Relaxed structures from a DFT study of these cases:
- an O vacancy near the interface of amorphous HfO2 on amorphous InGaZn4O7
- an O vacancy with added F near the interface of amorphous HfO2 on amorphous InGaZn4O7

They can include metastable forms and reference structures, such as a clean host or a free molecule. Learned potentials proposed many of the starting structures, and made any amorphous part.

A periodic cell (FGa11Hf40In11O156Zn44, net moment 1 μB), relaxed in r2SCAN:
263
Lattice="11 0 0 0 11 0 0 0 26.5684" pbc="T T T"
O 4.399 8.604 0.085
O 10.944 7.112 0.546
O 2.963 6.451 0.627
In 1.489 2.522 0.858
O 6.762 8.97 0.917
O 9.711 9.492 0.88
Zn 7.337 7.114 1.123
Zn 0.128 10.804 1.06
O 6.173 5.554 1.305
O 1.894 9.988 1.276
Zn 2.881 8.369 1.42
Zn 5.887 1.8 1.452
O 1.281 4.485 1.467
O 5.177 10.979 1.507
In 7.98 10.509 1.597
O 10.856 1.579 2.018
Zn 4.421 5.999 1.971
Zn 3.323 0.054 2.121
Zn 10.158 7.916 2.189
O 7.791 1.452 2.289
O 2.626 1.847 2.478
Zn 5.533 9.141 2.528
O 5.371 3.265 2.566
O 8.891 4.131 2.666
Zn 6.915 4.367 2.699
Ga 9.29 2.367 2.772
O 8.412 7.258 2.783
O 4.218 7.802 2.842
Zn 1.453 5.177 3.223
O 3.438 5.42 3.6
O 0.1 6.518 3.636
O 7.041 9.96 3.581
Zn 0.974 1.84 3.723
In 3.727 3.215 3.758
O 10.26 9.18 3.901
O 3.982 10.564 3.975
In 9.034 5.711 4.125
Zn 5.776 0.24 4.386
O 1.702 3.531 4.43
O 9.948 1.878 4.508
O 2.183 8.358 4.544
Zn 8.206 8.704 4.478
O 7.081 4.879 4.618
Ga 3.604 7.041 4.601
Zn 10.137 10.943 4.723
Ga 0.398 7.958 4.766
O 5.027 2.056 5.031
O 1.27 0.298 5.086
Ga 2.74 10.029 5.16
Zn 6.373 3.357 5.486
O 8.271 7.196 5.674
O 5.056 7.391 5.676
Zn 1.049 4.689 5.919
O 10.052 4.962 5.862
Zn 9.563 3.067 6.107
Zn 6.52 6.141 6.094
O 8.887 10.372 6.098
O 2.391 6.097 6.247
O 6.001 10.84 6.383
Ga 1.185 1.347 6.644
O 0.098 7.932 6.575
O 7.772 2.411 6.733
Zn 5.364 8.976 6.739
Zn 4.679 1.31 6.777
Ga 7.687 0.494 6.931
O 0.461 2.993 6.927
O 5.358 4.503 6.882
O 3.289 9.481 6.876
In 9.469 6.566 7.329
O 2.855 1.121 7.405
Zn 10.199 9.558 7.363
Zn 3.706 5.284 7.469
Zn 1.998 7.662 7.541
O 0.1 0.293 7.708
O 7.642 5.516 7.978
O 6.347 8.333 8.35
In 6.607 3.637 8.416
O 5.232 2.016 8.519
Ga 2.669 10.452 8.464
Zn 0.637 3.884 8.718
O 7.702 0.265 8.75
O 10.685 5.57 8.754
O 3.495 6.891 8.84
O 9.413 8.388 8.758
O 2.604 4.138 8.879
O 1.474 9.076 8.852
Zn 3.316 2.35 9.21
Ga 0.238 0.922 9.443
Zn 4.636 8.35 9.439
Zn 5.759 0.526 9.614
In 6.728 6.443 9.604
O 4.202 10.244 9.597
O 2.041 0.767 9.838
O 10.67 2.595 9.823
In 7.711 9.337 9.787
O 5.345 4.877 10.052
In 10.95 8.93 10.307
Zn 8.277 1.345 10.434
O 7.375 3.105 10.443
In 3.294 5.497 10.433
O 10.109 10.881 10.404
Ga 10.261 5.908 10.483
O 8.41 6.109 10.913
O 6.049 7.983 10.871
O 4.055 2.086 11.059
O 0.522 7.098 11.116
O 6.91 10.981 11.11
Zn 5.565 3.328 11.353
O 8.934 8.866 11.503
In 3.334 10.974 11.521
Zn 8.4 4.252 11.67
Zn 10.756 2.619 11.771
O 10.394 4.545 11.753
O 1.59 9.788 11.95
O 2.279 4.578 12.072
O 3.707 6.853 12.132
Zn 2.073 7.945 12.175
O 9.084 1.583 12.341
Zn 9.403 10.613 12.251
Zn 2.722 2.652 12.401
Zn 8.24 7.408 12.522
Ga 5.161 7.93 12.563
O 4.701 9.719 12.611
O 0.996 1.815 12.988
Zn 0.636 5.43 13.019
Zn 6.377 10.762 12.953
O 5.122 3.967 13.183
O 6.519 6.994 13.448
O 3.696 0.92 13.482
O 8.177 4.083 13.633
Zn 3.482 5.123 13.595
Zn 1.052 10.857 13.687
O 6.534 1.595 13.828
O 1.395 7.11 13.793
Ga 8.274 2.225 13.903
O 9.522 6.734 13.875
O 10.196 9.979 13.904
Zn 6.437 5.057 13.983
Zn 10.788 8.146 14.317
O 7.155 9.537 14.281
O 2.916 3.196 14.41
O 10.925 4.29 14.614
Zn 4.045 10.237 14.596
Hf 4.775 2.233 14.68
O 4.495 8.202 14.77
O 2.146 9.7 14.909
Hf 1.088 2.675 14.982
Hf 9.277 5.313 15.208
O 9.32 1.577 15.288
O 3.113 5.74 15.431
Hf 8.732 10.243 15.389
Hf 2.567 7.694 15.454
Hf 6.486 7.813 15.543
O 0.963 0.841 15.623
O 7.237 5.808 15.637
O 4.722 0.689 16.043
O 5.094 3.749 16.078
O 8.441 8.294 16.126
F 8.194 3.689 16.211
O 0.624 7.894 16.177
O 7.487 0.428 16.465
O 10.226 9.938 16.673
O 1.794 3.306 16.805
Hf 1.283 10.263 16.887
O 9.731 5.95 17.044
O 5.377 6.597 17.039
O 5.857 9.111 17.013
Hf 3.35 4.617 17.107
O 2.88 8.794 17.214
Hf 8.721 1.912 17.347
Hf 6.537 4.79 17.453
Hf 10.105 7.943 17.503
Hf 5.822 0.086 17.63
O 1.954 0.677 18.1
O 10.195 3.442 18.055
Hf 4.452 7.961 18.206
O 10.218 0.958 18.307
O 7.294 2.999 18.322
O 2.934 6.236 18.275
Hf 0.915 2.289 18.505
O 4.866 4.347 18.524
O 0.351 9.305 18.706
O 7.683 5.881 18.762
O 7.617 0.486 18.87
O 8.72 8.687 18.899
O 4.743 9.913 18.981
O 0.158 6.668 19.146
O 5.123 1.531 19.197
O 2.317 3.805 19.187
Hf 9.574 5.089 19.158
Hf 9.376 10.576 19.617
O 5.615 7.429 19.829
Hf 1.803 5.673 20.043
Hf 4.184 3.259 20.1
Hf 7.231 2.059 20.341
Hf 7.659 7.669 20.276
O 8.653 3.669 20.423
O 0.659 2.01 20.514
Hf 1.141 8.881 20.455
Hf 4.398 0.02 20.57
O 2.741 7.574 20.577
O 2.429 10.386 20.619
O 10.956 4.654 20.719
O 8.999 1.154 20.838
O 8.989 6.408 20.935
O 5.893 3.466 21.104
O 10.893 10.405 21.079
O 3.38 1.712 21.218
O 3.521 4.979 21.187
O 8.367 9.536 21.268
O 6.226 0.519 21.382
Hf 10.048 2.758 21.569
Hf 4.695 7.405 21.677
Hf 1.608 0.794 21.902
O 4.731 9.475 21.887
O 10.973 7.996 22.031
O 6.723 7.997 22.142
O 1.386 5.934 22.298
Hf 10.199 5.908 22.478
O 5.735 5.905 22.612
O 7.805 2.543 22.659
Hf 6.633 10.043 22.703
O 1.689 3.174 22.909
Hf 9.929 9.89 22.887
O 10.832 1.168 22.964
Hf 6.523 4.093 22.991
O 1.591 9.725 23.027
Hf 2.888 4.629 23.121
O 10.284 3.961 23.202
O 8.261 5.5 23.442
O 3.564 7.329 23.355
Hf 1.531 7.698 23.472
O 8.306 10.91 23.544
O 4.596 3.497 23.621
O 2.374 0.97 23.831
O 8.851 8.286 23.773
Hf 7.114 7.099 24.098
O 5.733 0.616 24.205
Hf 0.51 2.463 24.526
O 10.935 6.732 24.462
O 6.092 8.916 24.482
Hf 7.738 1.513 24.653
O 2.424 5.684 24.81
O 10.769 9.706 24.783
Hf 4.071 1.89 24.86
Zn 9.126 4.157 24.904
O 7.177 3.588 24.975
O 9.528 2.109 25.113
Hf 1.853 10.419 25.083
O 5.603 6.107 25.223
O 2.122 8.385 25.295
Hf 3.906 7.137 25.456
O 2.392 2.941 25.571
O 10.97 4.124 25.729
Hf 9.843 8.112 25.661
O 3.69 0.039 25.775
O 8.176 7.023 25.909
O 0.807 0.91 26.055
Hf 5.574 10.18 26.064
O 7.305 0.367 26.295
Zn 5.915 4.403 26.283
O 5.119 2.602 26.377
Hf 1.091 5.648 26.404

A periodic cell (FGa11Hf40In11O156Zn44, charge +1), relaxed in r2SCAN:
263
Lattice="11 0 0 0 11 0 0 0 26.5684" pbc="T T T"
O 4.388 8.583 0.105
O 10.935 7.105 0.549
O 2.941 6.451 0.642
In 1.523 2.499 0.833
O 6.757 8.945 0.92
O 9.714 9.485 0.881
Zn 0.149 10.783 1.045
Zn 7.339 7.09 1.114
O 6.168 5.532 1.31
Zn 2.868 8.35 1.448
O 1.872 9.954 1.411
Zn 5.882 1.776 1.453
O 1.29 4.457 1.459
O 5.174 10.954 1.522
In 7.976 10.493 1.582
O 10.876 1.569 2.004
Zn 4.418 5.994 1.975
Zn 3.325 0.029 2.152
Zn 10.159 7.916 2.19
O 7.807 1.434 2.266
O 2.639 1.837 2.471
Zn 5.536 9.116 2.525
O 5.392 3.228 2.595
O 8.893 4.111 2.67
Zn 6.919 4.348 2.701
Ga 9.305 2.347 2.75
O 8.415 7.238 2.785
O 4.223 7.781 2.87
Zn 1.459 5.147 3.217
O 3.442 5.394 3.602
O 7.04 9.944 3.585
Zn 0.983 1.814 3.71
O 0.108 6.487 3.656
In 3.734 3.19 3.761
O 10.255 9.149 3.922
O 3.966 10.559 4.014
In 9.037 5.69 4.121
Zn 5.763 0.187 4.419
O 1.709 3.497 4.437
O 9.95 1.856 4.495
Zn 8.201 8.678 4.465
O 7.083 4.858 4.63
Ga 3.594 7.013 4.618
O 2.181 8.34 4.568
Zn 10.134 10.923 4.713
Ga 0.401 7.93 4.784
O 1.258 0.281 5.102
O 5.028 2.032 5.051
Ga 2.725 10.01 5.187
Zn 6.372 3.335 5.491
O 8.266 7.181 5.68
O 5.031 7.356 5.724
Zn 1.035 4.657 5.917
O 10.037 4.929 5.861
Zn 9.552 3.032 6.098
Zn 6.512 6.118 6.094
O 8.883 10.376 6.097
O 2.364 6.071 6.219
O 5.974 10.792 6.414
O 0.095 7.929 6.598
Ga 1.18 1.32 6.662
O 7.76 2.387 6.74
Zn 4.677 1.292 6.796
Zn 5.288 8.922 6.849
Ga 7.662 0.467 6.934
O 0.448 2.965 6.943
O 5.348 4.464 6.896
O 3.244 9.459 6.915
In 9.46 6.545 7.318
O 2.854 1.102 7.411
Zn 3.709 5.303 7.432
Zn 10.168 9.552 7.365
Zn 1.995 7.657 7.572
O 0.109 0.262 7.742
O 7.617 5.514 7.984
O 5.231 1.997 8.545
In 6.583 3.635 8.45
O 6.23 8.32 8.477
Ga 2.663 10.446 8.511
O 7.685 0.225 8.741
Zn 0.629 3.868 8.736
O 10.71 5.577 8.708
O 3.511 6.853 8.752
O 9.382 8.392 8.769
O 2.59 4.136 8.905
O 1.481 9.064 8.939
Zn 3.318 2.359 9.22
Ga 0.234 0.939 9.464
Zn 5.784 0.481 9.603
In 6.718 6.476 9.611
Zn 4.538 8.301 9.702
O 4.193 10.245 9.655
O 2.037 0.801 9.836
O 10.631 2.598 9.845
In 7.709 9.329 9.844
O 5.4 4.872 10.106
In 10.894 8.975 10.327
O 7.397 3.054 10.443
In 3.346 5.509 10.407
Ga 10.282 5.939 10.43
O 10.05 10.963 10.439
Zn 8.328 1.314 10.45
O 8.445 6.109 10.85
O 6.33 8.013 11.028
O 4.021 2.16 11.081
O 0.522 7.122 11.1
O 6.965 10.978 11.109
Zn 5.6 3.276 11.438
O 3.782 7.356 11.509
O 9.025 8.879 11.541
In 3.336 0.077 11.56
Zn 8.463 4.256 11.571
O 10.48 4.566 11.675
Zn 10.7 2.622 11.82
Zn 2.097 8.12 12.017
O 1.543 9.954 11.976
O 2.489 4.737 12.17
Zn 9.374 10.638 12.322
Zn 2.742 2.708 12.497
Zn 8.189 7.393 12.469
O 9.114 1.572 12.587
Ga 5.174 8.021 12.609
O 4.718 9.817 12.617
Zn 0.761 5.561 12.856
O 0.99 1.891 13.025
Zn 6.409 10.787 12.959
O 5.086 3.978 13.263
O 3.739 1.022 13.514
O 8.186 4.165 13.489
O 6.464 6.931 13.467
O 6.483 1.617 13.598
O 1.516 7.276 13.65
Zn 1.007 10.935 13.72
O 9.473 6.695 13.849
Zn 3.424 4.971 13.92
Zn 6.481 5.037 13.938
Ga 8.143 2.351 14.03
O 10.19 9.926 13.956
Zn 10.791 8.048 14.216
O 7.128 9.415 14.227
O 2.861 3.148 14.51
O 0.191 4.57 14.474
O 4.471 8.175 14.632
Zn 4.045 10.334 14.571
Hf 4.855 2.331 14.752
Hf 0.949 2.768 15.021
O 2.14 9.873 14.975
Hf 9.368 5.164 15.117
Hf 2.546 7.796 15.379
Hf 8.727 9.949 15.386
O 9.425 2.83 15.46
Hf 6.484 7.695 15.507
F 6.867 2.975 15.605
O 2.938 5.833 15.569
O 0.628 0.909 15.652
O 7.279 5.616 15.666
O 4.864 0.708 16.008
O 0.591 7.847 16.087
O 8.408 8.106 16.138
O 7.828 0.539 16.176
O 4.756 3.889 16.198
O 1.651 3.37 16.842
O 10.165 9.825 16.757
O 5.936 9.142 16.909
Hf 1.201 10.32 16.895
O 9.714 5.813 16.993
O 5.349 6.646 16.967
Hf 3.188 4.69 17.242
O 2.877 8.814 17.168
Hf 8.844 2.004 17.295
Hf 6.421 4.778 17.408
Hf 10.163 7.801 17.512
Hf 5.937 0.067 17.551
O 1.994 0.71 18.042
Hf 4.445 8.002 18.149
O 7.429 3.132 18.16
O 10.192 3.415 18.161
O 10.282 0.916 18.255
O 2.944 6.345 18.45
Hf 0.918 2.291 18.526
O 4.824 4.439 18.598
O 7.651 0.516 18.696
O 7.61 5.917 18.741
O 0.442 9.219 18.691
O 8.757 8.636 18.873
O 4.778 9.988 18.866
O 0.094 6.572 19.099
O 5.221 1.593 19.173
O 2.286 3.853 19.207
Hf 9.47 5.064 19.167
Hf 9.378 10.541 19.543
O 5.55 7.484 19.808
Hf 4.192 3.314 20.131
Hf 1.736 5.681 20.134
Hf 7.625 7.655 20.231
Hf 7.198 2.045 20.273
O 8.57 3.664 20.44
Hf 4.412 0.049 20.503
O 0.618 2.029 20.522
Hf 1.155 8.937 20.499
O 2.437 10.44 20.593
O 8.961 1.148 20.735
O 10.867 4.659 20.765
O 2.637 7.562 20.782
O 8.927 6.394 20.939
O 10.841 10.411 21.035
O 5.91 3.453 21.11
O 3.386 1.73 21.156
O 3.499 4.966 21.248
O 8.32 9.537 21.205
O 6.234 0.527 21.342
Hf 9.974 2.743 21.58
Hf 4.68 7.382 21.682
O 4.729 9.486 21.811
Hf 1.608 0.846 21.888
O 10.95 7.949 22.005
O 6.703 7.984 22.13
O 1.351 5.852 22.345
Hf 10.15 5.897 22.488
O 5.747 5.885 22.608
O 7.838 2.521 22.666
Hf 6.621 10.025 22.658
O 1.664 3.084 22.878
Hf 9.928 9.858 22.865
O 10.818 1.143 22.965
Hf 6.532 4.072 22.993
O 1.513 9.701 22.953
O 10.262 3.927 23.226
Hf 2.852 4.549 23.167
O 3.588 7.337 23.379
Hf 1.544 7.659 23.422
O 8.248 5.473 23.462
O 8.297 10.879 23.515
O 4.593 3.469 23.614
O 8.854 8.251 23.743
O 2.465 0.9 23.765
Hf 7.096 7.092 24.087
O 5.722 0.616 24.192
Hf 0.454 2.46 24.529
O 10.947 6.731 24.464
O 6.084 8.915 24.467
Hf 7.735 1.473 24.641
O 2.422 5.67 24.82
O 10.749 9.71 24.77
Hf 4.086 1.849 24.854
Zn 9.095 4.14 24.929
O 7.156 3.548 24.978
Hf 1.841 10.406 25.002
O 9.51 2.079 25.15
O 5.596 6.098 25.229
O 2.123 8.394 25.248
O 2.366 2.93 25.502
Hf 3.894 7.125 25.465
Hf 9.847 8.1 25.646
O 10.942 4.119 25.738
O 3.668 0.011 25.787
O 8.172 7.025 25.898
O 0.831 0.886 26.033
Hf 5.556 10.152 26.067
O 7.284 0.338 26.285
Zn 5.895 4.385 26.279
O 5.08 2.592 26.399
Hf 1.076 5.639 26.406

A periodic cell (FGa11Hf40In11O156Zn44, charge +1), relaxed in r2SCAN:
263
Lattice="11 0 0 0 11 0 0 0 26.5684" pbc="T T T"
O 4.399 8.608 0.106
O 2.962 6.462 0.637
O 10.949 7.117 0.552
In 1.493 2.516 0.857
O 6.773 8.972 0.912
O 9.717 9.497 0.882
Zn 7.34 7.113 1.118
Zn 0.149 10.794 1.056
O 6.177 5.553 1.315
Zn 5.893 1.801 1.445
Zn 2.872 8.369 1.42
O 1.879 9.976 1.406
O 1.293 4.48 1.475
O 5.177 10.98 1.521
In 7.986 10.518 1.584
O 10.864 1.578 2.025
Zn 4.421 6.006 1.964
Zn 3.329 0.055 2.147
Zn 10.166 7.923 2.186
O 7.799 1.45 2.301
O 2.632 1.854 2.486
Zn 5.542 9.147 2.507
O 5.391 3.254 2.589
O 8.9 4.128 2.679
Zn 6.925 4.369 2.699
Ga 9.301 2.364 2.772
O 8.421 7.257 2.788
O 4.236 7.806 2.851
Zn 1.464 5.176 3.226
O 3.446 5.429 3.612
O 7.049 9.959 3.581
Zn 0.983 1.84 3.723
O 0.109 6.51 3.654
In 3.733 3.218 3.753
O 10.261 9.175 3.915
O 3.989 10.57 4.003
In 9.043 5.709 4.128
Zn 5.785 0.233 4.387
O 1.715 3.528 4.446
O 9.956 1.876 4.514
Zn 8.206 8.683 4.451
O 7.089 4.879 4.628
Ga 3.634 7.065 4.578
O 2.192 8.351 4.574
Zn 10.135 10.94 4.721
Ga 0.404 7.954 4.774
O 5.026 2.057 5.04
O 1.274 0.299 5.095
Ga 2.74 10.031 5.171
Zn 6.366 3.36 5.477
O 8.269 7.197 5.679
O 5.051 7.388 5.704
Zn 1.042 4.684 5.929
O 10.045 4.957 5.871
Zn 9.559 3.063 6.104
Zn 6.522 6.141 6.094
O 8.895 10.399 6.113
O 2.364 6.084 6.291
O 6.007 10.842 6.39
Ga 1.184 1.345 6.649
O 0.087 7.934 6.58
O 7.766 2.421 6.742
Zn 4.675 1.301 6.777
Zn 5.363 8.982 6.752
Ga 7.686 0.504 6.943
O 0.453 2.986 6.934
O 5.355 4.504 6.883
O 3.296 9.494 6.887
In 9.464 6.568 7.331
O 2.854 1.133 7.414
Zn 10.191 9.56 7.366
Zn 3.708 5.29 7.471
Zn 1.99 7.649 7.554
O 0.121 0.278 7.719
O 7.63 5.522 7.988
In 6.593 3.647 8.419
O 6.345 8.341 8.364
O 5.238 2.017 8.513
Ga 2.663 10.451 8.469
Zn 0.637 3.883 8.723
O 7.702 0.271 8.759
O 10.672 5.563 8.752
O 9.405 8.386 8.758
O 2.602 4.137 8.887
O 3.51 6.89 8.851
O 1.48 9.063 8.858
Zn 3.314 2.349 9.208
Ga 0.238 0.919 9.451
Zn 4.634 8.355 9.464
Zn 5.748 0.539 9.629
In 6.726 6.452 9.614
O 4.2 10.248 9.598
O 2.039 0.762 9.843
O 10.67 2.591 9.821
In 7.71 9.344 9.795
O 5.35 4.876 10.042
In 10.951 8.929 10.311
Zn 8.27 1.343 10.442
O 7.373 3.108 10.43
In 3.298 5.496 10.438
O 10.105 10.873 10.4
Ga 10.256 5.909 10.482
O 8.407 6.107 10.91
O 6.05 7.981 10.884
O 4.065 2.082 11.046
O 0.521 7.094 11.103
O 6.901 10.979 11.11
Zn 5.568 3.328 11.355
O 8.932 8.863 11.499
In 3.324 10.969 11.524
Zn 8.399 4.253 11.671
O 10.393 4.543 11.743
Zn 10.756 2.619 11.773
O 1.579 9.78 11.937
O 2.284 4.57 12.062
O 3.703 6.858 12.111
Zn 2.067 7.942 12.179
O 9.08 1.581 12.331
Zn 9.409 10.61 12.254
Zn 2.729 2.643 12.4
Zn 8.236 7.412 12.531
Ga 5.151 7.927 12.592
O 4.697 9.72 12.599
O 0.998 1.808 12.975
Zn 0.629 5.421 13.021
Zn 6.37 10.759 12.957
O 5.117 3.969 13.169
O 6.521 6.98 13.446
O 3.691 0.919 13.466
O 8.169 4.075 13.62
Zn 3.472 5.111 13.599
Zn 1.047 10.852 13.691
O 6.529 1.595 13.814
O 1.396 7.096 13.786
Ga 8.272 2.219 13.901
O 9.526 6.724 13.865
O 10.197 9.967 13.898
Zn 6.43 5.045 13.992
Zn 10.787 8.134 14.323
O 7.164 9.528 14.264
O 2.914 3.19 14.403
O 10.919 4.277 14.6
Zn 4.041 10.235 14.593
Hf 4.773 2.229 14.678
O 4.499 8.188 14.736
O 2.147 9.686 14.893
Hf 1.086 2.668 14.981
Hf 9.277 5.308 15.208
O 9.323 1.566 15.277
O 3.113 5.733 15.425
Hf 8.734 10.235 15.387
Hf 2.568 7.687 15.452
Hf 6.489 7.805 15.543
O 0.969 0.829 15.607
O 7.239 5.799 15.635
O 4.717 0.68 16.028
O 5.095 3.745 16.065
O 8.441 8.286 16.121
F 8.197 3.678 16.196
O 0.627 7.881 16.171
O 7.485 0.423 16.455
O 10.232 9.928 16.666
O 1.789 3.303 16.798
Hf 1.288 10.258 16.887
O 9.733 5.945 17.038
O 5.375 6.598 17.03
O 5.851 9.109 16.999
Hf 3.345 4.615 17.109
O 2.889 8.795 17.2
Hf 8.719 1.906 17.341
Hf 6.537 4.785 17.451
Hf 10.11 7.936 17.506
Hf 5.821 0.083 17.623
O 1.95 0.68 18.091
O 10.191 3.438 18.051
Hf 4.452 7.957 18.205
O 10.215 0.953 18.301
O 7.293 2.997 18.313
O 2.931 6.238 18.267
Hf 0.909 2.291 18.504
O 4.863 4.343 18.515
O 0.363 9.296 18.701
O 7.682 5.877 18.755
O 7.613 0.483 18.861
O 8.724 8.684 18.898
O 4.748 9.91 18.976
O 0.152 6.66 19.141
O 5.125 1.53 19.192
O 2.313 3.81 19.18
Hf 9.568 5.084 19.157
Hf 9.371 10.575 19.613
O 5.615 7.425 19.829
Hf 1.798 5.675 20.043
Hf 4.181 3.263 20.099
Hf 7.224 2.056 20.333
Hf 7.658 7.672 20.278
O 8.646 3.665 20.419
O 0.648 2.017 20.512
Hf 1.143 8.886 20.459
Hf 4.396 0.022 20.563
O 2.739 7.575 20.571
O 2.426 10.394 20.605
O 10.947 4.655 20.726
O 8.991 1.15 20.837
O 8.982 6.405 20.934
O 5.891 3.464 21.102
O 10.887 10.406 21.073
O 3.374 1.716 21.204
O 3.519 4.982 21.184
O 8.361 9.534 21.267
O 6.221 0.521 21.384
Hf 10.034 2.756 21.573
Hf 4.692 7.404 21.677
Hf 1.605 0.801 21.887
O 4.725 9.475 21.882
O 10.966 7.996 22.035
O 6.717 7.998 22.146
O 1.384 5.938 22.299
Hf 10.198 5.905 22.473
O 5.73 5.905 22.622
O 7.811 2.544 22.662
Hf 6.62 10.044 22.706
O 1.691 3.187 22.916
Hf 9.917 9.889 22.878
O 10.836 1.167 22.967
Hf 6.522 4.092 22.988
O 1.599 9.724 23.004
Hf 2.893 4.641 23.124
O 10.282 3.958 23.208
O 8.258 5.5 23.442
O 3.557 7.324 23.353
Hf 1.524 7.699 23.474
O 8.297 10.907 23.548
O 4.595 3.497 23.625
O 2.395 0.977 23.807
O 8.842 8.287 23.779
Hf 7.11 7.097 24.099
O 5.725 0.614 24.214
Hf 0.505 2.475 24.523
O 10.935 6.731 24.469
O 6.072 8.912 24.488
Hf 7.74 1.516 24.651
O 2.426 5.691 24.821
O 10.776 9.697 24.767
Hf 4.07 1.893 24.863
Zn 9.119 4.163 24.908
O 7.171 3.587 24.976
Hf 1.85 10.43 25.035
O 9.527 2.109 25.119
O 5.6 6.114 25.236
O 2.134 8.407 25.291
Hf 3.906 7.151 25.456
O 2.384 2.939 25.571
O 10.963 4.126 25.74
Hf 9.844 8.11 25.657
O 3.674 0.039 25.784
O 8.181 7.016 25.911
O 0.816 0.898 26.054
Hf 5.564 10.185 26.063
O 7.289 0.383 26.304
Zn 5.91 4.409 26.278
O 5.106 2.612 26.39
Hf 1.09 5.645 26.409
